Relaxed crystal structures

Hg2OS (R3m), relaxed in r2SCAN+rVV10:
{"group": "R3m", "cell": {"a": 6.976, "c": 22.545}, "sites": [["Hg", "3a", 0, 0, 0], ["Hg", "3a", 0, 0, 0.1339], ["Hg", "3a", 0, 0, 0.4266], ["Hg", "9b", 0.1683, 0.8317, 0.5488], ["O", "9b", 0.217, 0.783, 0.9258], ["S", "3a", 0, 0, 0.2859], ["S", "3a", 0, 0, 0.6052], ["S", "3a", 0, 0, 0.821]]}

Hg2OS (P1), relaxed in r2SCAN+rVV10:
{"group": "P1", "cell": {"a": 7, "b": 7.366, "c": 7.793, "alpha": 93.85, "beta": 84.36, "gamma": 120.46}, "sites": [["Hg", "1a", 0.5, 0, 0], ["Hg", "1a", -0.0027, 0.5034, 0.0258], ["Hg", "1a", 0.506, 0.525, 0.9587], ["S", "1a", 0.33, 0.6824, 0.1706], ["S", "1a", 0.6916, 0.3282, 0.8497], ["S", "1a", 0.0375, 0.0521, 0.0347], ["O", "1a", 0.1189, 0.2047, -0.1087], ["O", "1a", 0.8519, 0.0611, 0.1385], ["O", "1a", 0.956, 0.8368, -0.0414], ["O", "1a", 0.2193, 0.1083, 0.1472], ["Hg", "1a", 0.3316, 0.0069, 0.4879], ["Hg", "1a", 0.7735, 0.1857, 0.4518], ["Hg", "1a", 0.9083, 0.8635, 0.5952], ["S", "1a", 0.5047, -0.265, 0.7001], ["Hg", "1a", 0.6782, 0.5191, 0.3254], ["Hg", "1a", 0.1903, 0.4373, 0.5403]]}

Hg2OS (P3), relaxed in r2SCAN+rVV10:
{"group": "P3", "cell": {"a": 7.108, "c": 8.315}, "sites": [["Hg", "3d", 0.5035, -0.0051, 0], ["S", "1b", "1/3", "2/3", 0.1593], ["S", "1c", "2/3", "1/3", 0.8533], ["S", "1a", 0, 0, 0.1599], ["O", "3d", 0.2284, 0.1112, 0.1026], ["O", "1a", 0, 0, 0.3384], ["Hg", "3d", 0.2889, 0.0073, 0.5389], ["S", "1a", 0, 0, 0.7306], ["Hg", "1c", "2/3", "1/3", 0.421], ["Hg", "1b", "1/3", "2/3", 0.694]]}

Hg2OS (P1), relaxed in r2SCAN+rVV10:
{"group": "P1", "cell": {"a": 4.573, "b": 4.722, "c": 15.944, "alpha": 86.03, "beta": 75.79, "gamma": 89.92}, "sites": [["S", "1a", 0, 0, 0], ["O", "1a", 0.3132, 0.0782, 0.0019], ["O", "1a", 0.7847, 1.0867, 0.0791], ["O", "1a", -0.0264, 0.6831, 1.0015], ["O", "1a", 0.9405, 0.1275, 0.9185], ["Hg", "1a", 0.7019, 0.5325, 0.1468], ["S", "1a", 1.1596, 0.5363, 0.2077], ["Hg", "1a", 0.0935, 0.0265, 0.2877], ["S", "1a", 0.5347, -0.0332, 0.3568], ["Hg", "1a", 0.457, 0.3954, 0.4478], ["S", "1a", -0.0981, 0.5382, 0.5119], ["Hg", "1a", -0.2085, 0.2346, 0.6511], ["Hg", "1a", 0.3414, 0.8922, 0.5886], ["Hg", "1a", -0.3242, 0.9008, 0.7985], ["Hg", "1a", 0.2036, 0.4788, 0.7531], ["Hg", "1a", 0.509, 0.4805, 0.9182]]}

Hg3(SO4)S2 (Cmc21), relaxed in r2SCAN+rVV10:
{"group": "Cmc2_1", "cell": {"a": 7.411, "b": 11.977, "c": 8.117}, "sites": [["Hg", "4a", 0, 0.1593, 0], ["Hg", "8b", 0.244, 0.4062, 0.0289], ["S", "4a", 0, 0.0251, 0.3775], ["S", "4a", 0, 0.3196, 0.1763], ["S", "4a", 0, 0.3563, 0.6512], ["O", "4a", 0, 0.2356, 0.6956], ["O", "4a", 0, 0.4259, 0.803], ["O", "8b", 0.1632, 0.3833, 0.5536]]}

Hg2OS (P1), relaxed in r2SCAN+rVV10:
{"group": "P1", "cell": {"a": 7.19, "b": 7.105, "c": 30.398, "alpha": 87.54, "beta": 98.27, "gamma": 118.7}, "sites": [["Hg", "1a", 0.841, 0.159, 0], ["Hg", "1a", 0.848, 0.6494, 0.0134], ["Hg", "1a", 0.3571, 0.1512, 0.0224], ["S", "1a", 0.7289, 0.323, 0.0536], ["S", "1a", 0.0183, 0.9769, 0.974], ["S", "1a", 0.3166, 0.6282, 0.0303], ["O", "1a", 0.2762, 0.7738, 0.057], ["O", "1a", 0.2969, 0.4434, 0.0583], ["O", "1a", 0.5355, 0.7479, 0.0181], ["O", "1a", 0.1565, 0.5498, -0.0105], ["Hg", "1a", 0.1225, 0.7728, 0.136], ["Hg", "1a", 0.1184, 0.2727, 0.1385], ["Hg", "1a", 0.6087, 0.7628, 0.1356], ["S", "1a", 0.3135, 0.6104, 0.1764], ["S", "1a", 0.9187, -0.0639, 0.0989], ["S", "1a", 0.5978, 0.2611, 0.1669], ["O", "1a", 0.7218, 0.1425, 0.1767], ["O", "1a", 0.4976, 0.2636, 0.2062], ["O", "1a", 0.4247, 0.1548, 0.1287], ["O", "1a", 0.7425, 0.4851, 0.1556], ["Hg", "1a", 0.802, 0.0509, 0.2661], ["Hg", "1a", 0.7825, 0.5312, 0.2698], ["Hg", "1a", 0.3021, 0.0334, 0.2797], ["S", "1a", 0.669, 0.2097, 0.3124], ["S", "1a", -0.0396, 0.8693, 0.2335], ["S", "1a", 0.2773, 0.522, 0.2934], ["O", "1a", 0.2589, 0.6753, 0.3223], ["O", "1a", 0.2631, 0.3356, 0.3202], ["O", "1a", 0.4862, 0.6326, 0.2765], ["O", "1a", 0.0997, 0.4442, 0.2557], ["Hg", "1a", 0.0898, 0.673, 0.3998], ["Hg", "1a", 0.1022, 0.1803, 0.3971], ["Hg", "1a", 0.5909, 0.6885, 0.3976], ["S", "1a", 0.2932, 0.5124, 0.4384], ["S", "1a", 0.8932, -0.1592, 0.3577], ["S", "1a", 0.5934, 0.1843, 0.4298], ["O", "1a", 0.7226, 0.0719, 0.4341], ["O", "1a", 0.5457, 0.2158, 0.4741], ["O", "1a", 0.3885, 0.0576, 0.3999], ["O", "1a", 0.7117, 0.3976, 0.4103], ["S", "1a", -0.0056, 0.8017, 0.4801], ["Hg", "1a", 0.7566, 0.5626, 0.528], ["Hg", "1a", 0.2674, 0.0666, 0.5308], ["S", "1a", 0.5324, 0.3467, 0.5805], ["Hg", "1a", 0.008, 0.3084, 0.5271], ["Hg", "1a", 0.2594, 0.6537, 0.5995], ["Hg", "1a", 0.6198, 0.9051, 0.548], ["Hg", "1a", 0.0044, 0.8974, 0.6165], ["Hg", "1a", 0.8892, 0.2267, 0.6407], ["Hg", "1a", 0.3716, 0.4418, 0.6779], ["Hg", "1a", 0.8365, 0.5723, 0.6844], ["Hg", "1a", 0.4547, 0.0195, 0.6713], ["Hg", "1a", 0.2145, 0.6207, 0.7508], ["Hg", "1a", 0.7475, 0.3139, 0.7702], ["Hg", "1a", 0.737, 0.8789, 0.7346], ["Hg", "1a", 0.2131, 0.0644, 0.7434], ["Hg", "1a", 0.4298, 0.4223, 0.8118], ["Hg", "1a", 0.6348, 0.9185, 0.828], ["Hg", "1a", 0.0665, 0.2699, 0.8699], ["S", "1a", 0.0405, 0.7852, 0.8338], ["Hg", "1a", 0.8347, 0.5273, 0.8831], ["Hg", "1a", 0.3554, 0.0185, 0.8814], ["S", "1a", 0.6211, 0.2843, 0.935], ["Hg", "1a", 0.4615, 0.6673, 0.9177]]}

Hg2OS (P-1), relaxed in r2SCAN+rVV10:
{"group": "P-1", "cell": {"a": 7.157, "b": 7.022, "c": 16.536, "alpha": 93.9, "beta": 92.04, "gamma": 119.72}, "sites": [["Hg", "1a", 0, 0, 0], ["Hg", "1e", 0.5, 0.5, 0], ["S", "2i", 0.3673, 0.1483, 0.0449], ["Hg", "2i", 0.207, 0.2591, 0.1967], ["Hg", "2i", 0.6921, 0.25, 0.1981], ["Hg", "2i", 0.1939, 0.747, 0.2143], ["S", "2i", 0.3874, 0.1176, 0.2798], ["S", "2i", 0.0096, 0.4058, 0.1245], ["S", "2i", 0.7372, 0.7749, 0.21], ["O", "2i", 0.8871, 0.8174, 0.1443], ["O", "2i", 0.5122, 0.6684, 0.1725], ["O", "2i", 0.7621, 0.6302, 0.2653], ["O", "2i", 0.7935, 0.9869, 0.257], ["Hg", "2i", 0.1468, 0.5138, 0.3658], ["Hg", "2i", 0.5706, 0.8514, 0.4598], ["Hg", "2i", 0.0335, 1.0541, 0.4099], ["Hg", "2i", 0.7755, 0.5306, 0.4423]]}

Hg2OS (P1), relaxed in r2SCAN+rVV10:
{"group": "P1", "cell": {"a": 7.129, "b": 7.103, "c": 37.222, "alpha": 92.33, "beta": 93.62, "gamma": 117.6}, "sites": [["Hg", "1a", 0.159, 0.841, 0], ["Hg", "1a", 0.1549, 0.353, 0.0051], ["Hg", "1a", 0.6221, 0.8264, -0.0149], ["S", "1a", 0.3683, 0.709, 0.0315], ["S", "1a", 0.9991, 0.0218, 0.9693], ["S", "1a", 0.638, 0.3209, 0.0155], ["O", "1a", 0.7989, 0.2646, 0.0327], ["O", "1a", 0.4816, 0.2968, 0.0419], ["O", "1a", 0.5249, 0.1725, -0.0171], ["O", "1a", 0.7449, 0.5423, 0.0052], ["Hg", "1a", 0.798, 0.1104, 0.0959], ["Hg", "1a", 0.7683, 0.5856, 0.1], ["Hg", "1a", 0.2916, 0.0851, 0.1041], ["S", "1a", 0.643, 0.274, 0.1324], ["S", "1a", -0.0479, 0.9035, 0.0703], ["S", "1a", 0.2898, 0.5656, 0.1272], ["O", "1a", 0.1676, 0.6809, 0.1364], ["O", "1a", 0.311, 0.4501, 0.1584], ["O", "1a", 0.5048, 0.7206, 0.1184], ["O", "1a", 0.177, 0.4078, 0.0958], ["Hg", "1a", 0.1029, 0.7445, 0.2047], ["Hg", "1a", 0.0912, 0.2436, 0.2166], ["Hg", "1a", 0.5834, 0.7238, 0.2081], ["S", "1a", 0.2787, 0.6008, 0.243], ["S", "1a", 0.9077, -0.0848, 0.1796], ["S", "1a", 0.5809, 0.214, 0.2295], ["O", "1a", 0.7395, 0.1677, 0.2503], ["O", "1a", 0.4194, 0.2067, 0.2539], ["O", "1a", 0.4751, 0.0524, 0.1986], ["O", "1a", 0.6941, 0.4294, 0.2165], ["Hg", "1a", 0.7602, 0.0015, 0.3107], ["Hg", "1a", 0.7485, 0.4864, 0.3141], ["Hg", "1a", 0.2609, -0.0054, 0.3138], ["S", "1a", 0.6043, 0.1713, 0.346], ["S", "1a", -0.0854, 0.8005, 0.2823], ["S", "1a", 0.2673, 0.4761, 0.3388], ["O", "1a", 0.1523, 0.5981, 0.3483], ["O", "1a", 0.3105, 0.3814, 0.3712], ["O", "1a", 0.473, 0.6201, 0.3253], ["O", "1a", 0.1375, 0.3019, 0.3105], ["Hg", "1a", 0.0941, 0.6817, 0.4182], ["Hg", "1a", 0.0873, 0.182, 0.423], ["Hg", "1a", 0.5849, 0.6719, 0.4212], ["S", "1a", 0.2748, 0.5305, 0.4544], ["S", "1a", 0.8943, -0.1576, 0.3884], ["S", "1a", 0.5881, 0.2028, 0.4486], ["O", "1a", 0.7089, 0.0835, 0.4545], ["O", "1a", 0.5407, 0.2707, 0.484], ["O", "1a", 0.3841, 0.0686, 0.4264], ["O", "1a", 0.7141, 0.3973, 0.4299], ["S", "1a", -0.0082, 0.836, 0.4885], ["Hg", "1a", 0.7385, 0.6215, 0.5271], ["Hg", "1a", 0.2501, 0.1204, 0.5279], ["S", "1a", 0.4956, 0.4134, 0.5684], ["Hg", "1a", 0.9599, 0.3308, 0.5268], ["Hg", "1a", 0.574, -0.0537, 0.5449], ["Hg", "1a", 0.1943, 0.6941, 0.5834], ["Hg", "1a", 0.9625, -0.0136, 0.5995], ["Hg", "1a", 0.8168, 0.3211, 0.6188], ["Hg", "1a", 0.2889, 0.4553, 0.6417], ["Hg", "1a", 0.7504, 0.6779, 0.6546], ["Hg", "1a", 0.3911, 0.0498, 0.6422], ["Hg", "1a", 0.1456, 0.7025, 0.6946], ["Hg", "1a", 0.7674, 0.0708, 0.6915], ["Hg", "1a", 0.2281, 0.1878, 0.707], ["Hg", "1a", 0.7428, 0.4418, 0.7275], ["Hg", "1a", 0.0708, 0.3569, 0.7708], ["Hg", "1a", 0.4329, 0.0433, 0.7679], ["Hg", "1a", -0.0268, 0.8906, 0.7808], ["Hg", "1a", 0.5195, 0.6961, 0.7363], ["Hg", "1a", 0.6342, 0.4647, 0.8112], ["Hg", "1a", 0.8037, 0.1484, 0.8338], ["Hg", "1a", 1.0989, 0.7585, 0.855], ["Hg", "1a", 0.4058, 0.7039, 0.822], ["S", "1a", 0.4947, 0.7992, 0.9176], ["S", "1a", 0.967, 0.4835, 0.9358], ["S", "1a", 0.3488, 0.2172, 0.8693], ["Hg", "1a", 0.6101, 0.2022, 0.9158], ["Hg", "1a", 0.1586, 0.3571, 0.9012], ["Hg", "1a", 0.7785, 0.7656, 0.8873]]}

Hg2OS (P1), relaxed in r2SCAN+rVV10:
{"group": "P1", "cell": {"a": 7.08, "b": 7.118, "c": 36.815, "alpha": 91.74, "beta": 92.92, "gamma": 117.69}, "sites": [["Hg", "1a", 0.159, 0.841, 0], ["Hg", "1a", 0.1597, 0.3473, 0.0093], ["Hg", "1a", 0.6028, 0.7958, -0.0198], ["S", "1a", 0.37, 0.7086, 0.0315], ["S", "1a", 1.0034, 0.0315, 0.9709], ["S", "1a", 0.6388, 0.3083, 0.0157], ["O", "1a", 0.8051, 0.2736, 0.0366], ["O", "1a", 0.4651, 0.27, 0.0404], ["O", "1a", 0.5491, 0.1556, -0.0168], ["O", "1a", 0.734, 0.5282, 0.0041], ["Hg", "1a", 0.7827, 0.0704, 0.0969], ["Hg", "1a", 0.7605, 0.5484, 0.1008], ["Hg", "1a", 0.2782, 0.0495, 0.1049], ["S", "1a", 0.6277, 0.2347, 0.1337], ["S", "1a", -0.0587, 0.8696, 0.0706], ["S", "1a", 0.2742, 0.5255, 0.1278], ["O", "1a", 0.1499, 0.6392, 0.1371], ["O", "1a", 0.2897, 0.4053, 0.1592], ["O", "1a", 0.4924, 0.6819, 0.1193], ["O", "1a", 0.1657, 0.3726, 0.0959], ["Hg", "1a", 0.0783, 0.6928, 0.2065], ["Hg", "1a", 0.0661, 0.1908, 0.2183], ["Hg", "1a", 0.559, 0.6731, 0.2098], ["S", "1a", 0.2497, 0.5445, 0.2452], ["S", "1a", 0.8877, -0.1326, 0.1808], ["S", "1a", 0.5543, 0.1604, 0.2317], ["O", "1a", 0.7121, 0.1137, 0.2529], ["O", "1a", 0.3868, 0.1476, 0.256], ["O", "1a", 0.4538, 0.0026, 0.2003], ["O", "1a", 0.6684, 0.3773, 0.2187], ["Hg", "1a", 0.7246, -0.0589, 0.3138], ["Hg", "1a", 0.7152, 0.427, 0.3171], ["Hg", "1a", 0.226, -0.0646, 0.3171], ["S", "1a", 0.5677, 0.1101, 0.3497], ["S", "1a", -0.1173, 0.7436, 0.2848], ["S", "1a", 0.23, 0.4144, 0.3426], ["O", "1a", 0.1117, 0.5334, 0.3521], ["O", "1a", 0.2726, 0.3193, 0.3754], ["O", "1a", 0.4377, 0.5601, 0.3286], ["O", "1a", 0.1032, 0.2412, 0.3143], ["Hg", "1a", 0.0404, 0.6102, 0.4238], ["Hg", "1a", 0.0438, 0.109, 0.4269], ["Hg", "1a", 0.5376, 0.6055, 0.4257], ["S", "1a", 0.2212, 0.4542, 0.4594], ["S", "1a", 0.8495, -0.226, 0.3916], ["S", "1a", 0.5345, 0.1237, 0.4538], ["O", "1a", 0.6625, 0.0094, 0.4591], ["O", "1a", 0.4679, 0.1657, 0.4897], ["O", "1a", 0.3408, -0.0075, 0.4292], ["O", "1a", 0.6626, 0.3285, 0.4374], ["S", "1a", -0.0728, 0.7833, 0.4932], ["Hg", "1a", 0.6484, 0.5152, 0.5304], ["Hg", "1a", 0.2577, -0.1684, 0.5284], ["Hg", "1a", 0.3442, 0.2491, 0.5738], ["Hg", "1a", 0.9214, 0.141, 0.5241], ["Hg", "1a", 0.5824, -0.155, 0.5722], ["Hg", "1a", -0.001, 0.4771, 0.5777], ["Hg", "1a", 0.9894, -0.091, 0.6021], ["Hg", "1a", 0.6751, 0.2085, 0.6279], ["Hg", "1a", 0.1404, 0.3158, 0.6534], ["Hg", "1a", 0.6232, 0.592, 0.643], ["Hg", "1a", 0.3008, -0.2219, 0.6403], ["Hg", "1a", 0.0469, 0.9007, 0.6897], ["Hg", "1a", 0.6775, -0.0141, 0.6998], ["Hg", "1a", 0.4768, 0.2845, 0.7082], ["Hg", "1a", 0.9648, 0.4813, 0.7134], ["Hg", "1a", 0.0014, 0.2353, 0.7721], ["Hg", "1a", 0.4035, 0.0029, 0.7719], ["Hg", "1a", -0.085, 0.7915, 0.767], ["Hg", "1a", 0.4303, 0.6224, 0.7454], ["Hg", "1a", 0.42, 0.3599, 0.8127], ["Hg", "1a", 0.7544, 0.0677, 0.8361], ["S", "1a", -0.1485, 0.561, 0.8263], ["Hg", "1a", 0.2959, 0.6853, 0.8322], ["S", "1a", 0.5352, 0.7707, 0.9128], ["S", "1a", 0.9536, 0.4966, 0.93], ["S", "1a", 0.2624, 0.1019, 0.8773], ["Hg", "1a", 0.5971, 0.2077, 0.9134], ["Hg", "1a", 0.1479, 0.3453, 0.9008], ["Hg", "1a", 0.8137, 0.7227, 0.8834]]}

Hg2OS (P1), relaxed in r2SCAN+rVV10:
{"group": "P1", "cell": {"a": 6.991, "b": 7.049, "c": 38.279, "alpha": 84.57, "beta": 91.86, "gamma": 117.4}, "sites": [["Hg", "1a", 0.159, 0.841, 0], ["Hg", "1a", 0.1623, 0.358, 0.016], ["Hg", "1a", 0.6467, 0.8488, 0.0241], ["S", "1a", 0.2917, 0.6667, 0.0493], ["S", "1a", 0.9553, 0.04, 0.9858], ["S", "1a", 0.6834, 0.3626, 0.0307], ["O", "1a", 0.753, 0.2131, 0.0509], ["O", "1a", 0.7006, 0.5254, 0.0544], ["O", "1a", 0.4582, 0.2389, 0.0194], ["O", "1a", 0.8226, 0.4678, -0.0009], ["Hg", "1a", 0.9449, 0.1899, 0.1122], ["Hg", "1a", 0.9577, 0.6899, 0.115], ["Hg", "1a", 0.461, 0.2043, 0.1145], ["S", "1a", 0.7877, 0.3469, 0.1468], ["S", "1a", 0.1326, 1.035, 0.0834], ["S", "1a", 0.4838, 0.6884, 0.1409], ["O", "1a", 0.3623, 0.8048, 0.15], ["O", "1a", 0.6049, 0.6603, 0.1718], ["O", "1a", 0.6379, 0.8123, 0.1117], ["O", "1a", 0.331, 0.4744, 0.1303], ["Hg", "1a", 0.3233, 0.8651, 0.2166], ["Hg", "1a", 0.3412, 0.3814, 0.2224], ["Hg", "1a", 0.8246, 0.8772, 0.2237], ["S", "1a", 0.4885, 0.6938, 0.2546], ["S", "1a", 1.1503, 0.0729, 0.1901], ["S", "1a", 0.8227, 0.381, 0.2472], ["O", "1a", 0.9461, 0.2594, 0.2571], ["O", "1a", 0.7765, 0.4612, 0.2787], ["O", "1a", 0.6153, 0.2381, 0.2313], ["O", "1a", 0.9465, 0.5649, 0.2212], ["Hg", "1a", 1.0313, 0.1596, 0.3234], ["Hg", "1a", 1.0338, 0.6515, 0.3291], ["Hg", "1a", 0.5413, 0.1631, 0.3291], ["S", "1a", 0.8723, 0.3041, 0.3603], ["S", "1a", 0.2167, 0.9941, 0.2962], ["S", "1a", 0.5351, 0.6122, 0.3586], ["O", "1a", 0.4089, 0.724, 0.367], ["O", "1a", 0.5741, 0.502, 0.391], ["O", "1a", 0.7452, 0.7687, 0.3423], ["O", "1a", 0.4147, 0.4488, 0.3337], ["Hg", "1a", 0.3159, 0.7432, 0.4337], ["Hg", "1a", 0.302, 0.2337, 0.4419], ["Hg", "1a", 0.8065, 0.7205, 0.44], ["S", "1a", 0.4641, 0.5553, 0.4714], ["S", "1a", 1.1373, -0.0622, 0.407], ["S", "1a", 0.7849, 0.1849, 0.456], ["O", "1a", 0.9305, 0.1233, 0.4781], ["O", "1a", 0.5969, 0.1556, 0.4778], ["O", "1a", 0.7007, 0.0435, 0.4271], ["O", "1a", 0.9062, 0.4107, 0.4416], ["S", "1a", -0.0054, 0.6493, 0.515], ["S", "1a", 0.6419, 0.9505, 0.5647], ["S", "1a", 0.3088, 0.2709, 0.5587], ["Hg", "1a", 0.6701, 0.3079, 0.5367], ["Hg", "1a", 0.3171, 0.633, 0.5429], ["Hg", "1a", 0.9686, 0.9528, 0.5392], ["Hg", "1a", -0.0576, 1.1836, 0.6285], ["Hg", "1a", 0.2061, 0.9036, 0.6196], ["Hg", "1a", -0.2189, 0.526, 0.6068], ["Hg", "1a", 0.3881, 0.5776, 0.6311], ["Hg", "1a", 0.1985, 0.2429, 0.6996], ["Hg", "1a", 0.5525, 0.1661, 0.6654], ["Hg", "1a", 0.3105, 0.722, 0.7032], ["Hg", "1a", 0.817, 0.7559, 0.6748], ["Hg", "1a", 0.2061, -0.0636, 0.7608], ["Hg", "1a", 0.7572, -0.09, 0.7425], ["Hg", "1a", 0.5056, 0.4417, 0.7648], ["Hg", "1a", 0.8419, 0.3921, 0.7217], ["Hg", "1a", 0.1288, 0.4878, 0.7871], ["Hg", "1a", 0.6465, 0.1093, 0.7991], ["Hg", "1a", 0.3229, 0.8403, 0.8533], ["Hg", "1a", 1.024, 1.0393, 0.8244], ["Hg", "1a", 0.3776, 0.4483, 0.8547], ["Hg", "1a", 0.3993, 0.1164, 0.9143], ["Hg", "1a", 0.8127, 0.556, 0.8305], ["S", "1a", 0.8044, 0.217, 0.8865], ["Hg", "1a", 0.0527, 0.4772, 0.9211], ["Hg", "1a", 0.9473, 0.9179, 0.9037], ["S", "1a", 0.3399, 0.7187, 0.9539], ["Hg", "1a", 0.6156, 0.5373, 0.9328]]}

Hg2OS (P21/c), relaxed in r2SCAN+rVV10:
{"group": "P2_1/c", "cell": {"a": 23.785, "b": 7.24, "c": 7.761, "beta": 98.24}, "sites": [["Hg", "4e", 0.0435, 0.1878, 0.0191], ["Hg", "4e", 0.0516, 0.5796, 0.8239], ["Hg", "4e", 0.0847, 0.5384, 0.2287], ["Hg", "4e", 0.1777, 0.03, 0.0622], ["Hg", "4e", 0.1852, 0.6658, 0.0621], ["Hg", "4e", 0.2832, 0.1514, 0.4328], ["Hg", "4e", 0.4227, 0.6167, 0.0528], ["Hg", "4e", 0.4268, 0.0962, 0.0557], ["O", "4e", 0.2678, 0.0001, 0.7393], ["O", "4e", 0.2714, 0.7098, 0.8951], ["O", "4e", 0.3006, 0.505, 0.5489], ["O", "4e", 0.3594, 0.6389, 0.3492], ["S", "4e", 0.1823, 0.1548, 0.4124], ["S", "4e", 0.3, 0.61, 0.3847], ["S", "4e", 0.3808, 0.147, 0.4008], ["S", "4e", 0.4791, 0.65, 0.7026]]}
